Relaxed structures from a DFT study of Co(CO)3(NO) adsorbed on bare TiN(100)

They can include metastable forms and reference structures, such as a clean host or a free molecule. Learned potentials proposed many of the starting structures, and made any amorphous part.

A slab (C3CoN53O4Ti52), relaxed in r2SCAN+rVV10 with the first 52 atoms held:
113
Lattice="10.77 0 0 0 10.77 0 0 0 27" pbc="T T F"
N 0 0 5
Ti 2.071 0.414 5
N 4.142 0.828 5
Ti 6.213 1.243 5
N 8.285 1.657 5
Ti 10.356 2.071 5
N 1.657 2.485 5
Ti 3.728 2.9 5
N 5.799 3.314 5
Ti 7.87 3.728 5
N 9.941 4.142 5
Ti 1.243 4.557 5
N 3.314 4.971 5
Ti 5.385 5.385 5
N 7.456 5.799 5
Ti 9.527 6.213 5
N 0.828 6.628 5
Ti 2.9 7.042 5
N 4.971 7.456 5
Ti 7.042 7.87 5
N 9.113 8.285 5
Ti 0.414 8.699 5
N 2.485 9.113 5
Ti 4.557 9.527 5
N 6.628 9.941 5
Ti 8.699 10.356 5
Ti 0 0 7.112
N 2.071 0.414 7.112
Ti 4.142 0.828 7.112
N 6.213 1.243 7.112
Ti 8.285 1.657 7.112
N 10.356 2.071 7.112
Ti 1.657 2.485 7.112
N 3.728 2.9 7.112
Ti 5.799 3.314 7.112
N 7.87 3.728 7.112
Ti 9.941 4.142 7.112
N 1.243 4.557 7.112
Ti 3.314 4.971 7.112
N 5.385 5.385 7.112
Ti 7.456 5.799 7.112
N 9.527 6.213 7.112
Ti 0.828 6.628 7.112
N 2.9 7.042 7.112
Ti 4.971 7.456 7.112
N 7.042 7.87 7.112
Ti 9.113 8.285 7.112
N 0.414 8.699 7.112
Ti 2.485 9.113 7.112
N 4.557 9.527 7.112
Ti 6.628 9.941 7.112
N 8.699 10.356 7.112
Ti 2.076 0.412 9.215
N 4.142 0.831 9.235
Ti 6.212 1.244 9.221
N 8.285 1.654 9.236
Ti 10.352 2.084 9.212
N 1.653 2.493 9.243
Ti 3.723 2.915 9.228
N 5.799 3.317 9.238
Ti 7.874 3.733 9.224
N 9.943 4.144 9.249
Ti 1.238 4.587 9.242
N 3.308 4.972 9.248
Ti 5.364 5.383 9.223
N 7.46 5.801 9.245
Ti 9.568 6.219 9.238
Ti 2.863 7.023 9.234
N 4.97 7.454 9.246
Ti 7.072 7.873 9.226
Ti 0.407 8.663 9.215
N 2.487 9.108 9.242
Ti 4.567 9.526 9.214
N 6.631 9.94 9.24
Ti 8.699 10.339 9.221
N 0.002 10.768 9.236
N 0.828 6.625 9.282
N 9.118 8.278 9.259
Ti 0.005 0.011 11.219
Ti 4.141 0.832 11.227
Ti 8.282 1.651 11.225
Ti 1.659 2.474 11.228
Ti 5.8 3.319 11.23
Ti 7.456 5.803 11.232
Ti 4.979 7.455 11.229
Ti 2.503 9.119 11.223
Ti 6.624 9.939 11.234
N 10.356 2.056 11.345
Ti 9.932 4.106 11.294
N 1.24 4.528 11.325
Ti 3.314 4.972 11.313
N 9.495 6.175 11.289
N 2.911 7.068 11.348
N 0.441 8.754 11.254
N 2.075 0.415 11.371
N 6.212 1.244 11.372
N 3.728 2.889 11.363
N 7.853 3.721 11.352
N 5.391 5.388 11.352
N 7.036 7.872 11.376
Ti 9.105 8.316 11.397
N 4.563 9.53 11.371
N 8.698 10.364 11.375
Ti 0.784 6.667 11.637
N 10.704 7.317 13.277
O 9.644 8.037 13.345
O 3.297 5.057 13.544
O 9.873 3.934 13.619
C 2.31 5.59 13.933
C 10.518 4.78 14.123
Co 0.75 6.147 14.385
C 0.607 6.814 16.038
O 0.509 7.188 17.115

A slab (C3CoN53O4Ti52), relaxed in r2SCAN+rVV10 with the first 52 atoms held:
113
Lattice="10.77 0 0 0 10.77 0 0 0 27" pbc="T T F"
N 0 0 5
Ti 2.071 0.414 5
N 4.142 0.828 5
Ti 6.213 1.243 5
N 8.285 1.657 5
Ti 10.356 2.071 5
N 1.657 2.485 5
Ti 3.728 2.9 5
N 5.799 3.314 5
Ti 7.87 3.728 5
N 9.941 4.142 5
Ti 1.243 4.557 5
N 3.314 4.971 5
Ti 5.385 5.385 5
N 7.456 5.799 5
Ti 9.527 6.213 5
N 0.828 6.628 5
Ti 2.9 7.042 5
N 4.971 7.456 5
Ti 7.042 7.87 5
N 9.113 8.285 5
Ti 0.414 8.699 5
N 2.485 9.113 5
Ti 4.557 9.527 5
N 6.628 9.941 5
Ti 8.699 10.356 5
Ti 0 0 7.112
N 2.071 0.414 7.112
Ti 4.142 0.828 7.112
N 6.213 1.243 7.112
Ti 8.285 1.657 7.112
N 10.356 2.071 7.112
Ti 1.657 2.485 7.112
N 3.728 2.9 7.112
Ti 5.799 3.314 7.112
N 7.87 3.728 7.112
Ti 9.941 4.142 7.112
N 1.243 4.557 7.112
Ti 3.314 4.971 7.112
N 5.385 5.385 7.112
Ti 7.456 5.799 7.112
N 9.527 6.213 7.112
Ti 0.828 6.628 7.112
N 2.9 7.042 7.112
Ti 4.971 7.456 7.112
N 7.042 7.87 7.112
Ti 9.113 8.285 7.112
N 0.414 8.699 7.112
Ti 2.485 9.113 7.112
N 4.557 9.527 7.112
Ti 6.628 9.941 7.112
N 8.699 10.356 7.112
Ti 2.054 0.427 9.22
N 4.144 0.832 9.245
Ti 6.25 1.225 9.215
Ti 10.34 2.052 9.224
Ti 3.723 2.903 9.232
N 5.801 3.311 9.247
Ti 7.878 3.691 9.223
N 9.943 4.14 9.237
Ti 1.252 4.54 9.229
N 3.316 4.97 9.24
Ti 5.383 5.396 9.222
Ti 9.526 6.218 9.212
N 0.828 6.627 9.236
Ti 2.901 7.04 9.223
N 4.976 7.463 9.244
Ti 7.048 7.907 9.227
N 9.113 8.284 9.248
Ti 0.399 8.711 9.225
N 2.487 9.118 9.246
Ti 4.58 9.531 9.22
Ti 8.687 10.377 9.227
N 8.285 1.654 9.26
N 1.653 2.483 9.259
N 7.457 5.8 9.25
N 6.629 9.945 9.265
N 10.767 10.768 9.262
Ti 4.125 0.835 11.229
N 10.356 2.106 11.244
Ti 5.811 3.321 11.23
Ti 9.937 4.149 11.221
Ti 3.315 4.967 11.237
Ti 7.458 5.797 11.233
Ti 0.829 6.63 11.225
Ti 4.981 7.465 11.237
Ti 2.479 9.115 11.23
N 8.716 10.302 11.198
N 6.175 1.268 11.263
Ti 1.656 2.481 11.329
Ti 9.115 8.261 11.305
N 0.435 8.692 11.333
Ti 0.003 10.755 11.347
N 2.073 0.404 11.354
N 3.734 2.903 11.376
N 7.872 3.743 11.38
N 1.242 4.565 11.363
N 5.389 5.392 11.374
N 9.531 6.203 11.351
N 2.902 7.044 11.374
N 7.037 7.866 11.368
N 4.563 9.535 11.376
Ti 6.632 9.986 11.527
Ti 8.308 1.603 11.627
N 7.873 0.773 13.248
O 7.025 10.49 13.329
O 1.18 2.252 13.533
O 9.37 8.415 13.566
C 0.253 1.537 13.751
C 9.63 9.545 13.798
Co 9.698 0.478 14.02
C 9.228 0.79 15.694
O 8.947 0.977 16.787

A slab (C3CoN53O4Ti52), relaxed in r2SCAN+rVV10 with the first 52 atoms held:
113
Lattice="10.77 0 0 0 10.77 0 0 0 27" pbc="T T F"
N 0 0 5
Ti 2.071 0.414 5
N 4.142 0.828 5
Ti 6.213 1.243 5
N 8.285 1.657 5
Ti 10.356 2.071 5
N 1.657 2.485 5
Ti 3.728 2.9 5
N 5.799 3.314 5
Ti 7.87 3.728 5
N 9.941 4.142 5
Ti 1.243 4.557 5
N 3.314 4.971 5
Ti 5.385 5.385 5
N 7.456 5.799 5
Ti 9.527 6.213 5
N 0.828 6.628 5
Ti 2.9 7.042 5
N 4.971 7.456 5
Ti 7.042 7.87 5
N 9.113 8.285 5
Ti 0.414 8.699 5
N 2.485 9.113 5
Ti 4.557 9.527 5
N 6.628 9.941 5
Ti 8.699 10.356 5
Ti 0 0 7.112
N 2.071 0.414 7.112
Ti 4.142 0.828 7.112
N 6.213 1.243 7.112
Ti 8.285 1.657 7.112
N 10.356 2.071 7.112
Ti 1.657 2.485 7.112
N 3.728 2.9 7.112
Ti 5.799 3.314 7.112
N 7.87 3.728 7.112
Ti 9.941 4.142 7.112
N 1.243 4.557 7.112
Ti 3.314 4.971 7.112
N 5.385 5.385 7.112
Ti 7.456 5.799 7.112
N 9.527 6.213 7.112
Ti 0.828 6.628 7.112
N 2.9 7.042 7.112
Ti 4.971 7.456 7.112
N 7.042 7.87 7.112
Ti 9.113 8.285 7.112
N 0.414 8.699 7.112
Ti 2.485 9.113 7.112
N 4.557 9.527 7.112
Ti 6.628 9.941 7.112
N 8.699 10.356 7.112
N 0.001 0 9.246
Ti 2.104 0.416 9.233
Ti 6.196 1.204 9.218
N 8.288 1.658 9.245
Ti 10.384 2.072 9.232
Ti 3.725 2.872 9.228
N 5.802 3.311 9.241
Ti 7.881 3.723 9.223
N 9.946 4.14 9.243
Ti 1.246 4.539 9.229
N 3.316 4.968 9.237
Ti 5.388 5.393 9.212
N 7.455 5.808 9.245
Ti 9.522 6.212 9.227
N 0.826 6.623 9.236
Ti 2.893 7.053 9.221
N 4.967 7.46 9.241
Ti 7.032 7.912 9.232
N 9.108 8.287 9.24
Ti 0.409 8.703 9.215
N 2.483 9.113 9.248
Ti 4.572 9.545 9.229
Ti 8.66 10.352 9.221
N 4.143 0.826 9.27
N 1.665 2.479 9.256
N 6.624 9.943 9.271
Ti 0.006 0.008 11.228
N 6.223 1.3 11.249
Ti 8.286 1.65 11.24
Ti 5.8 3.336 11.223
Ti 9.948 4.135 11.24
Ti 3.313 4.98 11.224
Ti 7.46 5.785 11.234
Ti 0.823 6.621 11.228
Ti 4.97 7.459 11.229
Ti 9.109 8.297 11.229
N 2.062 0.395 11.31
Ti 1.687 2.483 11.329
N 3.755 2.919 11.304
N 0.393 8.693 11.348
Ti 2.449 9.087 11.296
N 4.51 9.48 11.25
N 8.737 10.361 11.314
Ti 4.199 0.792 11.447
N 10.359 2.063 11.378
N 7.875 3.733 11.378
N 1.249 4.559 11.372
N 5.39 5.391 11.373
N 9.521 6.213 11.376
N 2.895 7.026 11.354
N 7.034 7.885 11.384
Ti 6.588 9.986 11.695
N 5.703 10.476 13.314
O 2.135 2.306 13.549
O 6.994 10.722 13.471
O 2.334 9.009 13.609
C 3.078 1.596 13.72
C 3.108 9.811 13.995
Co 4.178 0.372 14.176
C 4.835 0.872 15.755
O 5.196 1.194 16.792

A slab (C3CoN53O4Ti52), relaxed in rev-vdW-DF2 with the first 52 atoms held:
113
Lattice="10.7851 0 0 0 10.7851 0 0 0 27.0378" pbc="T T F"
N 0 0 5.007
Ti 2.074 0.415 5.007
N 4.148 0.829 5.007
Ti 6.222 1.245 5.007
N 8.297 1.659 5.007
Ti 10.37 2.074 5.007
N 1.659 2.489 5.007
Ti 3.733 2.904 5.007
N 5.807 3.319 5.007
Ti 7.881 3.733 5.007
N 9.955 4.148 5.007
Ti 1.245 4.563 5.007
N 3.319 4.978 5.007
Ti 5.393 5.393 5.007
N 7.466 5.807 5.007
Ti 9.54 6.222 5.007
N 0.829 6.637 5.007
Ti 2.904 7.052 5.007
N 4.978 7.466 5.007
Ti 7.052 7.881 5.007
N 9.126 8.297 5.007
Ti 0.415 8.711 5.007
N 2.489 9.126 5.007
Ti 4.563 9.54 5.007
N 6.637 9.955 5.007
Ti 8.711 10.37 5.007
Ti 0 0 7.122
N 2.074 0.415 7.122
Ti 4.148 0.829 7.122
N 6.222 1.245 7.122
Ti 8.297 1.659 7.122
N 10.37 2.074 7.122
Ti 1.659 2.489 7.122
N 3.733 2.904 7.122
Ti 5.807 3.319 7.122
N 7.881 3.733 7.122
Ti 9.955 4.148 7.122
N 1.245 4.563 7.122
Ti 3.319 4.978 7.122
N 5.393 5.393 7.122
Ti 7.466 5.807 7.122
N 9.54 6.222 7.122
Ti 0.829 6.637 7.122
N 2.904 7.052 7.122
Ti 4.978 7.466 7.122
N 7.052 7.881 7.122
Ti 9.126 8.297 7.122
N 0.415 8.711 7.122
Ti 2.489 9.126 7.122
N 4.563 9.54 7.122
Ti 6.637 9.955 7.122
N 8.711 10.37 7.122
Ti 2.057 0.427 9.231
Ti 6.255 1.229 9.224
Ti 10.357 2.056 9.232
Ti 3.728 2.906 9.239
Ti 7.89 3.697 9.232
N 9.957 4.146 9.25
Ti 1.253 4.547 9.236
Ti 5.391 5.402 9.23
Ti 9.539 6.227 9.222
N 0.829 6.637 9.249
Ti 2.906 7.05 9.23
Ti 7.058 7.915 9.239
Ti 0.399 8.722 9.236
Ti 4.585 9.544 9.228
Ti 8.701 10.391 9.239
N 4.149 0.833 9.257
N 8.297 1.657 9.279
N 1.656 2.488 9.268
N 5.81 3.316 9.259
N 3.32 4.978 9.253
N 7.468 5.808 9.261
N 4.983 7.473 9.257
N 9.125 8.295 9.259
N 2.49 9.131 9.257
N 6.638 9.959 9.278
N 10.782 10.784 9.272
Ti 4.13 0.837 11.242
Ti 5.819 3.325 11.245
Ti 9.952 4.154 11.235
Ti 3.321 4.976 11.249
Ti 7.469 5.804 11.244
Ti 0.83 6.639 11.239
Ti 2.485 9.127 11.243
N 8.73 10.314 11.221
N 6.182 1.271 11.28
N 10.374 2.107 11.266
Ti 1.659 2.489 11.332
Ti 4.988 7.474 11.251
Ti 9.126 8.277 11.313
Ti 0.005 10.773 11.349
N 2.077 0.406 11.372
N 3.74 2.908 11.39
N 7.883 3.747 11.396
N 1.244 4.572 11.377
N 5.397 5.399 11.388
N 9.545 6.211 11.365
N 2.906 7.054 11.388
N 7.047 7.874 11.383
N 0.434 8.704 11.351
N 4.568 9.548 11.39
Ti 6.633 9.999 11.506
Ti 8.318 1.607 11.607
N 7.873 0.746 13.251
O 7.016 10.506 13.358
O 1.181 2.27 13.576
O 9.4 8.416 13.621
C 0.242 1.562 13.787
C 9.644 9.559 13.837
Co 9.681 0.497 14.049
C 9.194 0.806 15.733
O 8.904 0.99 16.833

A slab (C3CoN53O4Ti52), relaxed in vdW-DF2 with the first 52 atoms held:
113
Lattice="11.0371 0 0 0 11.0371 0 0 0 27.6696" pbc="T T F"
N 0 0 5.124
Ti 2.122 0.424 5.124
N 4.245 0.849 5.124
Ti 6.367 1.274 5.124
N 8.491 1.698 5.124
Ti 10.613 2.122 5.124
N 1.698 2.547 5.124
Ti 3.821 2.972 5.124
N 5.943 3.396 5.124
Ti 8.065 3.821 5.124
N 10.188 4.245 5.124
Ti 1.274 4.67 5.124
N 3.396 5.094 5.124
Ti 5.519 5.519 5.124
N 7.641 5.943 5.124
Ti 9.763 6.367 5.124
N 0.849 6.792 5.124
Ti 2.972 7.217 5.124
N 5.094 7.641 5.124
Ti 7.217 8.065 5.124
N 9.339 8.491 5.124
Ti 0.424 8.915 5.124
N 2.547 9.339 5.124
Ti 4.67 9.763 5.124
N 6.792 10.188 5.124
Ti 8.915 10.613 5.124
Ti 0 0 7.288
N 2.122 0.424 7.288
Ti 4.245 0.849 7.288
N 6.367 1.274 7.288
Ti 8.491 1.698 7.288
N 10.613 2.122 7.288
Ti 1.698 2.547 7.288
N 3.821 2.972 7.288
Ti 5.943 3.396 7.288
N 8.065 3.821 7.288
Ti 10.188 4.245 7.288
N 1.274 4.67 7.288
Ti 3.396 5.094 7.288
N 5.519 5.519 7.288
Ti 7.641 5.943 7.288
N 9.763 6.367 7.288
Ti 0.849 6.792 7.288
N 2.972 7.217 7.288
Ti 5.094 7.641 7.288
N 7.217 8.065 7.288
Ti 9.339 8.491 7.288
N 0.424 8.915 7.288
Ti 2.547 9.339 7.288
N 4.67 9.763 7.288
Ti 6.792 10.188 7.288
N 8.915 10.613 7.288
Ti 8.075 3.772 9.448
Ti 5.517 5.532 9.447
Ti 9.761 6.375 9.44
Ti 2.973 7.212 9.447
Ti 4.703 9.768 9.446
Ti 2.102 0.444 9.451
N 4.246 0.852 9.483
Ti 6.414 1.247 9.453
N 8.49 1.695 9.477
Ti 10.591 2.097 9.469
N 1.693 2.544 9.497
Ti 3.812 2.975 9.46
N 5.946 3.393 9.485
N 10.188 4.243 9.477
Ti 1.285 4.643 9.459
N 3.399 5.093 9.48
N 7.642 5.943 9.491
N 0.848 6.79 9.476
N 5.1 7.649 9.485
Ti 7.226 8.114 9.459
N 9.338 8.489 9.484
Ti 0.402 8.93 9.456
N 2.55 9.344 9.486
N 6.793 10.191 9.492
Ti 8.897 10.637 9.477
N 11.034 11.035 9.492
Ti 4.224 0.854 11.507
N 6.331 1.301 11.536
N 10.604 2.151 11.536
Ti 5.956 3.401 11.51
Ti 10.178 4.255 11.502
Ti 3.4 5.093 11.52
Ti 7.639 5.936 11.513
Ti 0.854 6.792 11.505
Ti 5.11 7.654 11.521
Ti 2.544 9.337 11.508
N 8.937 10.562 11.479
N 2.126 0.411 11.624
Ti 1.7 2.549 11.62
N 3.826 2.974 11.646
N 1.273 4.678 11.634
N 5.523 5.524 11.641
N 9.767 6.357 11.623
N 2.975 7.218 11.641
N 7.211 8.062 11.645
Ti 9.338 8.456 11.592
N 0.45 8.907 11.602
Ti 0.014 11.019 11.619
N 8.063 3.838 11.653
N 4.681 9.772 11.653
Ti 6.787 10.237 11.86
Ti 8.513 1.649 11.953
N 8.102 0.828 13.623
O 7.218 10.787 13.668
O 1.227 2.272 13.9
O 9.627 8.641 13.923
C 0.304 1.558 14.174
C 9.895 9.761 14.228
Co 9.984 0.471 14.487
C 9.47 0.795 16.215
O 9.178 0.976 17.315
